Relaxed structures: CdAt2

Sheets with different numbers of (0001) layers were taken from layered CdAt2, stacked as in the bulk. Each sheet stands free in vacuum, and its atoms and in-plane lattice relaxed.

CdAt2 (P-3m1), relaxed in rev-vdW-DF2 (VASP):
{"group": "P-3m1", "cell": {"a": 4.374, "c": 7.019}, "sites": [["At", "2d", "1/3", "2/3", 0.2564], ["Cd", "1a", 0, 0, 0]]}

CdAt2 (P-3m1), relaxed in r2SCAN+D3(BJ) (VASP):
{"group": "P-3m1", "cell": {"a": 4.362, "c": 7.081}, "sites": [["At", "2d", "1/3", "2/3", 0.2529], ["Cd", "1a", 0, 0, 0]]}

A sheet of CdAt2 (P-3m1), 1 layer, relaxed in HSE06+D3 (VASP):
3
Lattice="4.3681 0 0 -2.184 3.7829 0 0 0 16.6" pbc="T T F"
At 2.184 1.261 6.515
Cd 0 0 8.3
At 0 2.522 10.085

A sheet of CdAt2 (P-3m1), 1 layer, relaxed in rev-vdW-DF2 (VASP):
3
Lattice="4.3641 0 0 -2.1821 3.7794 0 0 0 16.6" pbc="T T F"
At 2.182 1.26 6.494
Cd 0 0 8.3
At 0 2.52 10.106

A sheet of CdAt2 (P-3m1), 1 layer, relaxed in r2SCAN+D3(BJ) (VASP):
3
Lattice="4.3612 0 0 -2.1806 3.7769 0 0 0 16.6" pbc="T T F"
At 2.181 1.259 6.503
Cd 0 0 8.3
At 0 2.518 10.097

A sheet of CdAt2 (P-3m1), 2 layers, relaxed in HSE06+D3 (VASP):
6
Lattice="4.3659 0 0 -2.183 3.781 0 0 0 23.6232" pbc="T T F"
At 2.183 1.26 6.404
Cd 0 0 8.189
At 0 2.521 9.97
At 2.183 1.26 13.653
Cd 0 0 15.434
At 0 2.521 17.219

A sheet of CdAt2 (P-3m1), 2 layers, relaxed in rev-vdW-DF2 (VASP):
6
Lattice="4.3679 0 0 -2.184 3.7828 0 0 0 23.6232" pbc="T T F"
At 2.184 1.261 6.483
Cd 0 0 8.286
At 0 2.522 10.091
At 2.184 1.261 13.532
Cd 0 0 15.337
At 0 2.522 17.14

A sheet of CdAt2 (P-3m1), 2 layers, relaxed in r2SCAN+D3(BJ) (VASP):
6
Lattice="4.3603 0 0 -2.1801 3.7761 0 0 0 23.6232" pbc="T T F"
At 2.18 1.259 6.457
Cd 0 0 8.252
At 0 2.517 10.047
At 2.18 1.259 13.576
Cd 0 0 15.372
At 0 2.517 17.167

A sheet of CdAt2 (P-3m1), 3 layers, relaxed in HSE06+D3 (VASP):
9
Lattice="4.3668 0 0 -2.1834 3.7817 0 0 0 30.6464" pbc="T T F"
At 2.183 1.261 6.297
Cd 0 0 8.081
At 0 2.521 9.863
At 2.183 1.261 13.543
Cd 0 0 15.323
At 0 2.521 17.103
At 2.183 1.261 20.784
Cd 0 0 22.565
At 0 2.521 24.35

A sheet of CdAt2 (P-3m1), 3 layers, relaxed in rev-vdW-DF2 (VASP):
9
Lattice="4.3703 0 0 -2.1851 3.7848 0 0 0 30.6464" pbc="T T F"
At 2.185 1.262 6.48
Cd 0 0 8.282
At 0 2.523 10.086
At 2.185 1.262 13.52
Cd 0 0 15.323
At 0 2.523 17.126
At 2.185 1.262 20.561
Cd 0 0 22.365
At 0 2.523 24.166

A sheet of CdAt2 (P-3m1), 3 layers, relaxed in r2SCAN+D3(BJ) (VASP):
9
Lattice="4.3618 0 0 -2.1809 3.7774 0 0 0 30.6464" pbc="T T F"
At 2.181 1.259 6.433
Cd 0 0 8.227
At 0 2.518 10.021
At 2.181 1.259 13.533
Cd 0 0 15.323
At 0 2.518 17.114
At 2.181 1.259 20.625
Cd 0 0 22.419
At 0 2.518 24.214
